Relaxed point defects in Se9Ga8 (P3m1)

Each is one defect in a periodic cell, named by the atoms that it adds and removes. Nearby atoms may have rearranged, and its site needn't be the most stable one. Unless it was free, the lattice is the bulk crystal's, which may come from another functional.

One Ga vacancy (Ga71Se81, charge +1), loosely relaxed in r2SCAN+rVV10:
152
Lattice="11.2844 0 0 5.6422 9.7726 0 0 0 33.662" pbc="T T T"
Se 3.643 0.209 0.001
Se 2.744 3.767 0.015
Se 7.74 6.649 0.055
Se 13.068 9.731 0.206
Ga 11.064 8.569 0.897
Ga 9.442 5.391 1.287
Ga 7.516 8.732 1.316
Ga 5.918 5.6 1.37
Ga 7.405 1.984 1.747
Ga 3.508 2.137 1.683
Ga 13.006 5.243 1.681
Ga 14.82 8.711 1.739
Se 1.574 1.085 2.745
Se 11.133 4.072 2.73
Se 9.373 7.575 2.838
Se 5.455 1.017 2.967
Se 9.363 1.078 2.98
Se 7.482 4.302 3.044
Se 3.813 4.367 3.01
Se 13.023 7.477 2.958
Se 5.584 7.595 3.042
Ga 1.824 1.04 5.098
Ga 11.22 4.308 5.084
Ga 9.426 7.602 5.185
Ga 9.303 1.024 5.312
Ga 5.581 1.141 5.312
Ga 3.779 4.352 5.344
Ga 13.191 7.517 5.305
Ga 7.468 4.367 5.37
Ga 5.63 7.54 5.369
Se 13.092 3.214 6.234
Se 9.395 3.233 6.345
Se 11.254 6.431 6.305
Se 9.316 9.766 6.311
Se 7.569 6.546 6.434
Se 13.064 9.707 6.396
Se 16.904 9.771 6.353
Se 5.615 3.248 6.52
Se 15.025 6.491 6.524
Se 1.847 1.05 9.595
Se 5.612 1.042 9.611
Se 9.37 1.044 9.59
Se 3.726 4.302 9.608
Se 7.5 4.304 9.602
Se 11.255 4.307 9.589
Se 5.614 7.561 9.603
Se 9.382 7.562 9.599
Se 13.133 7.561 9.599
Ga 5.613 3.219 10.764
Ga 9.382 3.214 10.76
Ga 13.124 3.216 10.767
Ga 7.498 6.475 10.762
Ga 11.256 6.47 10.767
Ga 15.013 6.476 10.764
Ga 9.363 9.732 10.764
Ga 13.139 9.729 10.766
Ga 16.893 9.736 10.76
Ga 5.618 3.223 13.192
Ga 9.378 3.219 13.191
Ga 13.134 3.216 13.196
Ga 3.739 6.474 13.192
Ga 7.499 6.475 13.191
Ga 11.252 6.473 13.196
Ga 9.368 9.738 13.191
Ga 13.138 9.74 13.193
Ga 16.903 9.742 13.19
Se 1.856 1.049 14.348
Se 9.379 1.049 14.338
Se 5.61 1.051 14.334
Se 3.735 4.303 14.336
Se 7.499 4.306 14.338
Se 11.258 4.305 14.344
Se 5.62 7.569 14.331
Se 9.375 7.568 14.34
Se 13.141 7.564 14.33
Se 0.019 0.026 17.602
Se 3.789 0.028 17.595
Se 7.546 0.027 17.592
Se 1.905 3.284 17.603
Se 5.667 3.283 17.592
Se 9.425 3.284 17.593
Se 3.784 6.542 17.601
Se 7.548 6.536 17.597
Se 11.306 6.541 17.601
Ga 1.907 1.11 18.755
Ga 5.67 1.115 18.756
Ga 9.423 1.116 18.757
Ga 3.793 4.369 18.757
Ga 7.547 4.367 18.758
Ga 11.304 4.368 18.756
Ga 5.669 7.626 18.756
Ga 9.425 7.631 18.755
Ga 13.189 7.634 18.756
Ga 1.907 1.112 21.183
Ga 5.67 1.114 21.187
Ga 9.431 1.114 21.188
Ga 3.791 4.372 21.186
Ga 7.55 4.372 21.188
Ga 11.307 4.37 21.184
Ga 5.67 7.634 21.186
Ga 9.429 7.633 21.184
Ga 13.192 7.635 21.186
Se 0.028 0.029 22.342
Se 3.786 0.029 22.339
Se 7.55 0.03 22.341
Se 1.906 3.284 22.333
Se 5.668 3.285 22.34
Se 9.43 3.285 22.34
Se 3.789 6.545 22.336
Se 7.549 6.545 22.338
Se 11.309 6.543 22.334
Se 1.925 1.115 25.628
Se 5.679 1.102 25.626
Se 9.439 1.109 25.632
Se 3.796 4.37 25.622
Se 7.571 4.37 25.625
Se 11.327 4.374 25.633
Se 5.679 7.643 25.619
Se 9.46 7.639 25.63
Se 13.194 7.637 25.626
Ga 0.042 0.039 26.784
Ga 3.799 0.033 26.798
Ga 7.557 0.028 26.796
Ga 1.92 3.282 26.787
Ga 5.682 3.278 26.762
Ga 9.449 3.28 26.783
Ga 3.794 6.548 26.758
Ga 11.327 6.54 26.797
Ga 7.567 6.552 26.752
Ga 0.041 0.048 29.213
Ga 3.805 0.034 29.235
Ga 7.555 0.029 29.232
Ga 1.918 3.285 29.221
Ga 5.693 3.286 29.188
Ga 9.453 3.281 29.214
Ga 3.794 6.548 29.184
Ga 11.329 6.536 29.234
Ga 7.581 6.551 29.176
Se 3.819 4.379 30.337
Se 7.57 4.39 30.336
Se 5.696 7.627 30.321
Se 1.919 1.121 30.396
Se 5.684 1.135 30.394
Se 9.441 1.116 30.386
Se 11.324 4.363 30.399
Se 9.445 7.628 30.385
Se 13.217 7.625 30.39
Se 8.629 3.31 33.637
Se 6.141 3.514 33.622
Se 4.226 6.826 33.619
Se 5.295 9.075 33.638
Se 11.4 6.325 33.657

One Ga vacancy (Ga71Se81, charge -1), loosely relaxed in r2SCAN+rVV10:
152
Lattice="11.2844 0 0 5.6422 9.7726 0 0 0 33.662" pbc="T T T"
Se 0.043 0.036 0.024
Se 3.806 0.037 0.021
Se 7.567 0.036 0.02
Se 1.924 3.294 0.022
Se 5.685 3.294 0.021
Se 9.448 3.293 0.023
Se 3.805 6.553 0.021
Se 7.566 6.553 0.023
Se 11.328 6.551 0.022
Ga 3.803 2.204 1.262
Ga 7.562 2.204 1.263
Ga 11.327 2.204 1.266
Ga 5.682 5.461 1.264
Ga 9.442 5.463 1.264
Ga 13.208 5.464 1.263
Ga 7.566 8.722 1.266
Ga 11.326 8.721 1.262
Ga 15.085 8.72 1.266
Se 1.877 1.085 2.864
Se 5.639 1.083 2.862
Se 9.398 1.084 2.865
Se 3.756 4.343 2.862
Se 7.519 4.341 2.863
Se 11.28 4.344 2.865
Se 5.637 7.599 2.864
Se 9.401 7.599 2.864
Se 13.159 7.599 2.865
Ga 1.855 1.071 5.192
Ga 5.626 1.072 5.191
Ga 9.379 1.072 5.193
Ga 3.74 4.336 5.192
Ga 7.502 4.331 5.193
Ga 11.261 4.332 5.192
Ga 5.618 7.586 5.193
Ga 9.382 7.585 5.193
Ga 13.146 7.588 5.194
Se 5.618 3.243 6.325
Se 9.379 3.243 6.328
Se 13.142 3.243 6.324
Se 7.498 6.5 6.328
Se 11.261 6.501 6.327
Se 15.021 6.501 6.332
Se 9.381 9.758 6.323
Se 13.141 9.756 6.331
Se 16.9 9.756 6.327
Se 1.849 1.062 9.622
Se 5.619 1.065 9.621
Se 9.384 1.061 9.632
Se 3.737 4.322 9.62
Se 7.501 4.321 9.629
Se 11.26 4.323 9.623
Se 5.616 7.584 9.635
Se 9.381 7.577 9.63
Se 13.143 7.58 9.624
Ga 5.615 3.235 10.793
Ga 9.381 3.232 10.799
Ga 13.14 3.232 10.79
Ga 7.495 6.493 10.8
Ga 11.266 6.491 10.797
Ga 15.02 6.49 10.797
Ga 9.375 9.755 10.789
Ga 13.141 9.751 10.797
Ga 16.902 9.752 10.817
Ga 5.615 3.234 13.227
Ga 9.383 3.237 13.231
Ga 13.138 3.227 13.222
Ga 7.499 6.498 13.232
Ga 11.263 6.494 13.229
Ga 15.018 6.491 13.23
Ga 9.367 9.756 13.221
Ga 13.138 9.753 13.229
Ga 16.904 9.756 13.258
Se 1.864 1.072 14.399
Se 5.607 1.062 14.37
Se 9.37 1.073 14.379
Se 3.73 4.314 14.37
Se 7.497 4.323 14.369
Se 11.269 4.323 14.377
Se 5.617 7.571 14.377
Se 9.386 7.588 14.375
Se 13.139 7.581 14.371
Se 16.785 9.699 17.482
Se 5.596 3.234 17.636
Se 9.392 3.292 17.587
Se 14.932 6.399 17.572
Se 7.541 6.5 17.594
Se 11.259 6.505 17.631
Se 13 9.737 17.57
Se 3.44 0.139 18.295
Se 1.835 2.909 18.299
Ga 9.357 1.031 18.596
Ga 5.565 7.603 18.601
Ga 7.502 4.338 18.765
Ga 13.143 7.591 18.769
Ga 5.626 1.101 18.881
Ga 3.761 4.329 18.878
Ga 11.223 4.366 18.868
Ga 9.392 7.542 18.871
Ga 2.174 1.254 20.424
Ga 9.426 1.143 21.018
Ga 5.692 7.599 21.021
Ga 7.564 4.374 21.216
Ga 13.208 7.635 21.219
Ga 5.779 1.155 21.292
Ga 3.875 4.44 21.289
Ga 11.313 4.42 21.281
Ga 9.481 7.588 21.284
Se 0.29 0.173 21.747
Se 3.751 0.116 22.177
Se 1.972 3.185 22.173
Se 9.439 3.24 22.345
Se 7.517 6.562 22.346
Se 7.67 0.024 22.382
Se 3.847 6.64 22.383
Se 5.726 3.319 22.465
Se 11.369 6.565 22.484
Se 1.877 1.082 25.649
Se 5.644 1.074 25.659
Se 9.417 1.084 25.664
Se 3.756 4.347 25.663
Se 7.531 4.346 25.675
Se 11.289 4.342 25.657
Se 5.649 7.609 25.664
Se 9.408 7.603 25.657
Se 13.167 7.601 25.667
Ga 0.008 0.001 26.831
Ga 3.754 -0.001 26.815
Ga 1.878 3.247 26.815
Ga 5.639 3.25 26.808
Ga 9.413 3.254 26.82
Ga 3.766 6.52 26.818
Ga 7.528 6.522 26.82
Ga 11.284 6.511 26.816
Ga 13.173 9.772 26.817
Ga 5.635 3.248 29.243
Ga 1.878 3.253 29.25
Ga 11.281 6.511 29.25
Ga 9.401 9.766 29.25
Ga 9.407 3.255 29.253
Ga 7.525 6.516 29.253
Ga 15.044 6.516 29.251
Ga 5.643 9.77 29.263
Ga 13.167 9.766 29.251
Se 1.885 1.085 30.42
Se 5.643 1.081 30.411
Se 9.402 1.086 30.418
Se 3.762 4.342 30.41
Se 7.518 4.339 30.406
Se 11.287 4.343 30.417
Se 5.644 7.596 30.419
Se 9.406 7.599 30.419
Se 13.163 7.597 30.414

One Ga vacancy (Ga71Se81, charge -3), relaxed in r2SCAN+rVV10:
152
Lattice="11.2844 0 0 5.6422 9.7726 0 0 0 33.662" pbc="T T T"
Se 3.876 0.044 0.006
Se 7.595 6.572 0.026
Se 11.366 6.611 0.002
Se 5.695 3.276 0.075
Se 15.071 6.569 0.068
Ga 7.744 2.253 1.101
Ga 9.512 5.399 1.135
Ga 7.528 8.821 1.108
Ga 15.215 8.851 1.068
Ga 3.7 2.173 1.316
Ga 13.124 5.39 1.306
Ga 5.696 5.478 1.262
Ga 11.326 8.717 1.394
Se 1.752 1.135 2.707
Se 9.459 1.114 2.713
Se 11.261 4.191 2.703
Se 7.51 4.334 2.821
Se 5.625 7.602 2.813
Se 9.378 7.58 2.822
Se 5.614 1.091 2.882
Se 3.757 4.34 2.887
Se 13.155 7.564 2.881
Ga 1.903 1.048 5.005
Ga 9.323 1.039 5.007
Ga 11.271 4.361 5.001
Ga 7.498 4.315 5.129
Ga 5.609 7.582 5.122
Ga 9.391 7.582 5.131
Ga 5.591 1.046 5.185
Ga 3.747 4.333 5.192
Ga 13.106 7.569 5.183
Se 11.249 0.007 6.185
Se 9.398 3.215 6.194
Se 13.119 3.218 6.225
Se 5.626 3.229 6.332
Se 7.49 6.49 6.278
Se 11.233 6.462 6.312
Se 15.018 6.51 6.33
Se 9.346 9.737 6.315
Se 13.133 9.749 6.312
Se 1.86 1.069 9.563
Se 5.625 1.069 9.562
Se 9.384 1.065 9.556
Se 3.742 4.327 9.56
Se 7.506 4.325 9.567
Se 11.266 4.324 9.567
Se 5.619 7.588 9.559
Se 9.386 7.584 9.573
Se 13.147 7.586 9.561
Ga 5.62 3.24 10.715
Ga 9.386 3.232 10.717
Ga 13.148 3.24 10.718
Ga 7.495 6.502 10.716
Ga 11.272 6.498 10.719
Ga 15.024 6.5 10.715
Ga 9.384 9.761 10.718
Ga 13.147 9.756 10.717
Ga 16.904 9.758 10.717
Ga 5.623 3.246 13.149
Ga 9.391 3.242 13.15
Ga 13.144 3.247 13.15
Ga 7.504 6.511 13.148
Ga 11.268 6.504 13.149
Ga 15.025 6.509 13.148
Ga 9.383 9.758 13.149
Ga 13.151 9.755 13.149
Ga 16.909 9.761 13.15
Se 1.865 1.073 14.319
Se 5.627 1.068 14.311
Se 9.388 1.071 14.32
Se 3.742 4.333 14.314
Se 7.51 4.333 14.31
Se 11.267 4.333 14.322
Se 5.625 7.588 14.319
Se 9.391 7.585 14.321
Se 13.145 7.584 14.323
Se 7.53 6.517 17.648
Se 11.291 6.519 17.647
Se 0.007 0.002 17.652
Se 7.526 0.002 17.652
Se 1.885 3.263 17.653
Se 5.648 3.259 17.651
Se 9.408 3.26 17.652
Se 3.765 6.517 17.652
Se 9.41 9.771 17.651
Ga 1.891 1.085 18.815
Ga 5.648 1.084 18.816
Ga 9.41 1.085 18.816
Ga 3.77 4.342 18.816
Ga 7.529 4.344 18.817
Ga 11.289 4.347 18.816
Ga 5.651 7.596 18.815
Ga 9.412 7.596 18.816
Ga 13.17 7.599 18.816
Ga 1.891 1.102 21.247
Ga 5.65 1.099 21.247
Ga 9.408 1.106 21.246
Ga 3.769 4.352 21.247
Ga 7.533 4.352 21.248
Ga 11.291 4.36 21.247
Ga 5.656 7.613 21.246
Ga 9.415 7.611 21.247
Ga 13.165 7.612 21.246
Se 3.77 0.012 22.405
Se 7.529 0.012 22.403
Se 11.289 0.016 22.399
Se 5.649 3.27 22.405
Se 9.414 3.275 22.41
Se 13.169 3.273 22.405
Se 7.534 6.525 22.406
Se 11.289 6.527 22.411
Se 15.051 6.529 22.396
Se 5.64 1.072 25.736
Se 3.758 4.339 25.742
Se 5.638 7.601 25.746
Se 9.406 7.596 25.745
Se 13.155 7.597 25.729
Se 1.879 1.083 25.758
Se 9.401 1.082 25.768
Se 7.523 4.338 25.752
Se 11.282 4.341 25.753
Ga 5.637 3.24 26.921
Ga 9.402 3.257 26.947
Ga 13.162 3.256 26.937
Ga 7.519 6.515 26.929
Ga 11.284 6.513 26.93
Ga 15.033 6.516 26.918
Ga 5.642 9.764 26.948
Ga 9.403 9.763 26.931
Ga 13.156 9.758 26.929
Ga 3.776 6.517 29.349
Ga 1.885 3.262 29.372
Ga 5.65 3.269 29.352
Ga 9.407 3.26 29.386
Ga 7.508 6.51 29.362
Ga 11.283 6.508 29.364
Ga 5.644 9.766 29.388
Ga 9.4 9.769 29.364
Ga 13.168 9.767 29.362
Se 1.888 1.09 30.514
Se 5.643 1.09 30.487
Se 9.4 1.083 30.514
Se 7.522 4.346 30.515
Se 11.292 4.347 30.521
Se 3.772 4.351 30.494
Se 5.642 7.595 30.522
Se 9.399 7.595 30.499
Se 13.17 7.593 30.491
Se 0.098 0.027 33.463
Se 9.456 3.365 33.477
Se 2.107 3.398 33.573
Se 7.54 0.032 33.657

One Ga vacancy (Ga71Se81, charge -2, atomic moments summing to 0.7 μB), relaxed in r2SCAN+rVV10:
152
Lattice="11.2844 0 0 5.6422 9.7726 0 0 0 33.662" pbc="T T T"
Se 7.545 0.038 0.001
Se 3.878 0.06 0.016
Se 7.606 6.578 0.01
Se 11.375 6.606 0.01
Se 5.675 3.294 0.073
Se 3.792 6.56 0.063
Ga 7.736 2.247 1.13
Ga 7.534 8.814 1.11
Ga 15.215 8.855 1.076
Ga 9.509 5.416 1.155
Ga 5.714 5.495 1.252
Ga 3.711 2.151 1.39
Ga 13.128 5.428 1.365
Ga 11.326 8.718 1.378
Se 1.746 1.123 2.72
Se 9.461 1.115 2.725
Se 11.263 4.196 2.708
Se 7.508 4.327 2.819
Se 5.617 7.604 2.811
Se 9.369 7.578 2.82
Se 5.627 1.084 2.893
Se 3.764 4.345 2.9
Se 13.153 7.584 2.892
Ga 1.899 1.048 5.02
Ga 9.316 1.035 5.019
Ga 11.269 4.354 5.01
Ga 7.494 4.301 5.131
Ga 5.602 7.582 5.122
Ga 9.384 7.576 5.13
Ga 5.584 1.044 5.197
Ga 3.726 4.322 5.207
Ga 13.101 7.567 5.193
Se 11.246 0.006 6.187
Se 9.397 3.211 6.198
Se 13.104 3.21 6.244
Se 5.617 3.228 6.332
Se 7.483 6.481 6.266
Se 11.225 6.455 6.31
Se 15.013 6.504 6.327
Se 9.34 9.729 6.317
Se 13.125 9.746 6.318
Se 9.384 1.068 9.545
Se 5.621 7.59 9.549
Se 1.859 1.07 9.552
Se 5.622 1.068 9.555
Se 3.74 4.327 9.554
Se 7.508 4.328 9.554
Se 11.265 4.327 9.555
Se 9.384 7.584 9.561
Se 13.144 7.585 9.554
Ga 5.623 3.241 10.7
Ga 9.385 3.234 10.703
Ga 13.144 3.239 10.703
Ga 7.496 6.501 10.703
Ga 11.267 6.497 10.707
Ga 15.026 6.501 10.701
Ga 9.381 9.758 10.705
Ga 13.147 9.756 10.702
Ga 16.904 9.758 10.703
Ga 5.62 3.237 13.134
Ga 9.388 3.236 13.136
Ga 13.146 3.243 13.136
Ga 7.5 6.505 13.137
Ga 11.272 6.501 13.138
Ga 15.02 6.505 13.135
Ga 9.385 9.757 13.137
Ga 13.15 9.752 13.136
Ga 16.905 9.757 13.137
Se 1.862 1.073 14.304
Se 5.628 1.067 14.303
Se 9.385 1.069 14.309
Se 3.744 4.333 14.302
Se 7.505 4.329 14.297
Se 11.267 4.331 14.305
Se 5.62 7.587 14.306
Se 9.39 7.585 14.303
Se 13.146 7.588 14.314
Se 0.008 0.008 17.665
Se 3.769 0.004 17.662
Se 7.526 0.004 17.665
Se 1.886 3.267 17.659
Se 5.648 3.264 17.663
Se 9.41 3.266 17.661
Se 3.766 6.521 17.665
Se 7.532 6.521 17.661
Se 11.291 6.521 17.657
Ga 1.892 1.098 18.826
Ga 5.648 1.094 18.828
Ga 9.409 1.097 18.826
Ga 3.767 4.35 18.828
Ga 7.531 4.351 18.828
Ga 11.291 4.354 18.827
Ga 5.652 7.608 18.826
Ga 9.414 7.606 18.828
Ga 13.168 7.606 18.829
Ga 1.891 1.096 21.261
Ga 5.65 1.092 21.262
Ga 9.41 1.105 21.261
Ga 3.768 4.35 21.262
Ga 7.535 4.35 21.262
Ga 11.29 4.354 21.262
Ga 5.659 7.605 21.261
Ga 9.414 7.604 21.262
Ga 13.163 7.603 21.262
Se 0.005 0.008 22.407
Se 3.769 0.004 22.413
Se 7.532 0.005 22.411
Se 5.65 3.264 22.412
Se 9.412 3.27 22.422
Se 13.169 3.266 22.415
Se 3.768 6.524 22.408
Se 7.535 6.518 22.419
Se 11.288 6.519 22.423
Se 5.641 1.07 25.734
Se 3.757 4.337 25.738
Se 7.531 4.341 25.745
Se 11.28 4.34 25.742
Se 5.644 7.605 25.738
Se 9.407 7.593 25.735
Se 13.156 7.597 25.729
Se 1.878 1.08 25.751
Se 9.407 1.085 25.755
Ga 5.643 3.243 26.906
Ga 9.406 3.255 26.938
Ga 13.158 3.254 26.924
Ga 7.522 6.517 26.921
Ga 11.283 6.51 26.922
Ga 15.04 6.516 26.905
Ga 5.642 9.766 26.94
Ga 9.403 9.759 26.921
Ga 13.164 9.762 26.92
Ga 5.655 3.262 29.337
Ga 3.774 6.521 29.335
Ga 1.887 3.26 29.357
Ga 9.406 3.261 29.375
Ga 7.516 6.513 29.354
Ga 11.287 6.512 29.355
Ga 5.646 9.767 29.378
Ga 9.409 9.77 29.355
Ga 13.166 9.766 29.354
Se 1.894 1.09 30.499
Se 5.647 1.092 30.485
Se 9.4 1.083 30.5
Se 7.518 4.346 30.5
Se 11.297 4.348 30.504
Se 3.778 4.352 30.472
Se 5.643 7.592 30.506
Se 9.406 7.599 30.493
Se 13.173 7.594 30.486
Se 0.103 0.029 33.473
Se 9.438 3.378 33.493
Se 2.137 3.418 33.608

One Se vacancy (Ga72Se80, charge -2), loosely relaxed in r2SCAN+rVV10:
152
Lattice="11.2844 0 0 5.6422 9.7726 0 0 0 33.662" pbc="T T T"
Se 0.042 0.041 0.016
Se 3.809 0.043 0.01
Se 7.564 0.042 0.013
Se 1.924 3.303 0.014
Se 5.685 3.303 0.016
Se 9.449 3.301 0.019
Se 3.803 6.56 0.014
Se 7.567 6.559 0.014
Se 11.328 6.561 0.008
Ga 3.804 2.211 1.259
Ga 7.562 2.211 1.262
Ga 11.33 2.211 1.265
Ga 5.683 5.474 1.264
Ga 9.448 5.476 1.262
Ga 13.204 5.476 1.26
Ga 7.569 8.73 1.262
Ga 11.326 8.728 1.261
Ga 15.084 8.729 1.264
Se 1.886 1.103 2.866
Se 5.643 1.099 2.863
Se 9.403 1.103 2.866
Se 3.759 4.361 2.86
Se 7.526 4.361 2.863
Se 11.286 4.363 2.865
Se 5.643 7.62 2.865
Se 9.41 7.619 2.866
Se 13.162 7.616 2.866
Ga 1.854 1.058 5.194
Ga 5.616 1.054 5.191
Ga 9.375 1.058 5.194
Ga 3.731 4.314 5.186
Ga 7.5 4.311 5.191
Ga 11.254 4.312 5.191
Ga 5.617 7.575 5.193
Ga 9.378 7.572 5.193
Ga 13.133 7.574 5.194
Se 5.611 3.23 6.325
Se 9.375 3.231 6.334
Se 13.136 3.233 6.329
Se 7.496 6.485 6.327
Se 11.254 6.485 6.33
Se 15.015 6.486 6.324
Se 9.376 9.746 6.33
Se 13.134 9.746 6.331
Se 16.898 9.748 6.33
Se 1.867 1.07 9.604
Se 5.624 1.065 9.611
Se 9.381 1.069 9.597
Se 3.742 4.324 9.613
Se 7.503 4.325 9.612
Se 11.269 4.326 9.611
Se 5.62 7.578 9.599
Se 9.386 7.585 9.61
Se 13.149 7.585 9.605
Ga 5.621 3.236 10.783
Ga 9.385 3.235 10.773
Ga 13.145 3.238 10.783
Ga 7.498 6.5 10.773
Ga 11.27 6.501 10.775
Ga 15.023 6.498 10.779
Ga 9.385 9.756 10.782
Ga 13.148 9.754 10.778
Ga 16.905 9.754 10.755
Ga 5.622 3.234 13.217
Ga 9.395 3.235 13.208
Ga 13.142 3.241 13.219
Ga 7.504 6.504 13.208
Ga 11.276 6.501 13.207
Ga 15.023 6.504 13.215
Ga 13.153 9.748 13.214
Ga 9.391 9.751 13.219
Ga 16.907 9.756 13.185
Se 7.511 4.327 14.347
Se 1.855 1.061 14.355
Se 5.633 1.061 14.369
Se 9.398 1.064 14.359
Se 3.741 4.331 14.364
Se 11.266 4.334 14.363
Se 5.626 7.596 14.357
Se 9.394 7.578 14.358
Se 13.148 7.584 14.372
Se 3.647 0.032 17.648
Se 1.844 3.165 17.648
Se 5.66 3.272 17.602
Se 9.42 3.337 17.619
Se 7.594 6.498 17.626
Se 11.386 6.587 17.586
Se 7.713 0.071 17.67
Se 3.901 6.639 17.671
Ga 1.191 0.716 18.71
Ga 5.647 1.081 18.722
Ga 3.752 4.357 18.724
Ga 11.331 4.404 18.725
Ga 9.465 7.63 18.727
Ga 5.889 7.932 18.749
Ga 9.818 1.159 18.757
Ga 7.538 4.357 18.788
Ga 13.267 7.665 18.772
Ga 1.745 1.008 21.1
Ga 5.639 1.088 21.158
Ga 9.432 1.074 21.207
Ga 3.754 4.347 21.16
Ga 7.532 4.348 21.212
Ga 11.288 4.37 21.162
Ga 5.647 7.63 21.202
Ga 9.426 7.594 21.164
Ga 13.171 7.607 21.204
Se 3.722 0.017 22.267
Se 1.871 3.215 22.267
Se 5.632 3.256 22.336
Se 7.494 0.008 22.354
Se 9.422 3.282 22.357
Se 3.751 6.492 22.357
Se 7.554 6.516 22.358
Se 11.296 6.523 22.362
Se 16.885 9.75 22.492
Se 1.882 1.079 25.69
Se 5.637 1.073 25.685
Se 9.396 1.081 25.695
Se 3.754 4.335 25.69
Se 7.52 4.336 25.694
Se 11.283 4.338 25.681
Se 5.64 7.585 25.697
Se 9.405 7.595 25.678
Se 13.159 7.594 25.677
Ga 5.634 3.241 26.847
Ga 13.156 3.249 26.849
Ga 9.406 3.251 26.85
Ga 7.529 6.511 26.849
Ga 11.281 6.508 26.842
Ga 15.031 6.508 26.848
Ga 5.639 9.763 26.844
Ga 9.4 9.759 26.849
Ga 13.157 9.759 26.847
Ga 5.635 3.247 29.282
Ga 9.406 3.253 29.283
Ga 13.16 3.253 29.284
Ga 7.528 6.511 29.282
Ga 11.281 6.509 29.277
Ga 15.035 6.51 29.282
Ga 5.638 9.767 29.278
Ga 9.403 9.763 29.283
Ga 13.159 9.76 29.282
Se 1.879 1.079 30.438
Se 5.642 1.078 30.444
Se 9.399 1.08 30.437
Se 3.759 4.339 30.442
Se 7.52 4.337 30.435
Se 11.284 4.343 30.444
Se 5.64 7.595 30.434
Se 9.408 7.595 30.446
Se 13.158 7.593 30.448

One Se vacancy (Ga72Se80, charge -1, atomic moments summing to 0.6 μB), loosely relaxed in r2SCAN+rVV10:
152
Lattice="11.2844 0 0 5.6422 9.7726 0 0 0 33.662" pbc="T T T"
Se 0.042 0.038 0.024
Se 3.805 0.039 0.02
Se 7.565 0.039 0.02
Se 1.923 3.298 0.023
Se 5.684 3.298 0.023
Se 9.447 3.297 0.024
Se 3.804 6.556 0.022
Se 7.565 6.556 0.023
Se 11.327 6.555 0.02
Ga 3.803 2.207 1.262
Ga 7.561 2.207 1.263
Ga 11.326 2.207 1.266
Ga 5.681 5.467 1.266
Ga 9.443 5.468 1.264
Ga 13.206 5.469 1.264
Ga 7.566 8.725 1.265
Ga 11.325 8.724 1.263
Ga 15.083 8.723 1.266
Se 1.879 1.088 2.862
Se 5.64 1.085 2.861
Se 9.399 1.087 2.865
Se 3.756 4.346 2.861
Se 7.521 4.345 2.863
Se 11.281 4.347 2.864
Se 5.638 7.604 2.864
Se 9.403 7.603 2.863
Se 13.159 7.603 2.864
Ga 1.857 1.067 5.189
Ga 5.625 1.067 5.19
Ga 9.38 1.068 5.191
Ga 3.74 4.332 5.189
Ga 7.502 4.327 5.19
Ga 11.26 4.328 5.19
Ga 5.62 7.583 5.191
Ga 9.382 7.583 5.191
Ga 13.145 7.586 5.192
Se 5.618 3.239 6.323
Se 9.379 3.239 6.326
Se 13.142 3.24 6.321
Se 7.499 6.496 6.326
Se 11.261 6.498 6.325
Se 15.021 6.498 6.328
Se 9.382 9.755 6.322
Se 13.141 9.754 6.329
Se 16.902 9.754 6.324
Se 1.866 1.069 9.608
Se 5.623 1.066 9.613
Se 9.378 1.067 9.603
Se 3.742 4.32 9.616
Se 7.501 4.32 9.614
Se 11.266 4.322 9.614
Se 5.619 7.573 9.602
Se 9.384 7.58 9.62
Se 13.149 7.582 9.612
Ga 5.621 3.233 10.79
Ga 9.383 3.232 10.782
Ga 13.145 3.235 10.788
Ga 7.496 6.493 10.782
Ga 11.271 6.494 10.784
Ga 15.025 6.492 10.785
Ga 16.904 9.75 10.759
Ga 9.384 9.755 10.786
Ga 13.145 9.752 10.784
Ga 5.621 3.233 13.225
Ga 9.392 3.232 13.216
Ga 13.143 3.236 13.223
Ga 7.503 6.501 13.218
Ga 11.273 6.498 13.217
Ga 15.026 6.502 13.222
Ga 13.155 9.75 13.221
Ga 9.385 9.751 13.223
Ga 16.905 9.755 13.191
Se 1.852 1.059 14.361
Se 5.629 1.058 14.37
Se 9.398 1.063 14.367
Se 3.74 4.329 14.367
Se 7.51 4.325 14.356
Se 11.266 4.328 14.365
Se 5.626 7.596 14.362
Se 9.391 7.579 14.364
Se 13.149 7.584 14.373
Se 5.651 3.269 17.575
Se 9.421 3.299 17.623
Se 7.56 6.516 17.628
Se 11.357 6.569 17.567
Se 3.632 0.029 17.651
Se 7.69 0.061 17.666
Se 1.839 3.157 17.652
Se 3.887 6.626 17.665
Ga 1.304 0.78 18.722
Ga 5.635 1.094 18.722
Ga 3.76 4.344 18.724
Ga 11.314 4.395 18.726
Ga 9.451 7.617 18.728
Ga 9.772 1.109 18.758
Ga 7.526 4.349 18.767
Ga 13.236 7.646 18.751
Ga 5.826 7.912 18.755
Ga 1.784 1.037 21.138
Ga 5.644 1.099 21.157
Ga 9.455 1.079 21.215
Ga 3.766 4.348 21.159
Ga 7.53 4.349 21.192
Ga 11.29 4.38 21.163
Ga 9.429 7.594 21.163
Ga 13.17 7.61 21.18
Ga 5.656 7.657 21.216
Se 3.745 0.013 22.279
Se 7.513 0.011 22.329
Se 1.878 3.243 22.283
Se 5.64 3.263 22.333
Se 9.421 3.285 22.344
Se 3.761 6.51 22.331
Se 7.549 6.518 22.344
Se 11.303 6.532 22.357
Se 16.903 9.765 22.497
Se 1.883 1.084 25.69
Se 5.639 1.076 25.684
Se 9.398 1.084 25.693
Se 3.757 4.339 25.688
Se 7.521 4.339 25.692
Se 11.283 4.341 25.678
Se 5.64 7.589 25.693
Se 9.406 7.597 25.677
Se 13.16 7.597 25.676
Ga 5.635 3.246 26.844
Ga 9.407 3.255 26.845
Ga 13.157 3.255 26.845
Ga 7.528 6.514 26.844
Ga 11.283 6.51 26.838
Ga 15.034 6.512 26.844
Ga 5.641 9.767 26.84
Ga 9.402 9.762 26.844
Ga 13.16 9.761 26.843
Ga 5.635 3.248 29.279
Ga 1.878 3.253 29.278
Ga 9.405 3.254 29.278
Ga 7.525 6.512 29.277
Ga 11.281 6.51 29.272
Ga 15.038 6.512 29.277
Ga 5.639 9.768 29.273
Ga 9.403 9.764 29.278
Ga 13.161 9.761 29.277
Se 1.879 1.08 30.435
Se 5.642 1.079 30.44
Se 9.401 1.081 30.434
Se 3.759 4.341 30.439
Se 7.52 4.339 30.433
Se 11.285 4.343 30.438
Se 5.641 7.597 30.433
Se 9.406 7.596 30.441
Se 13.159 7.594 30.442
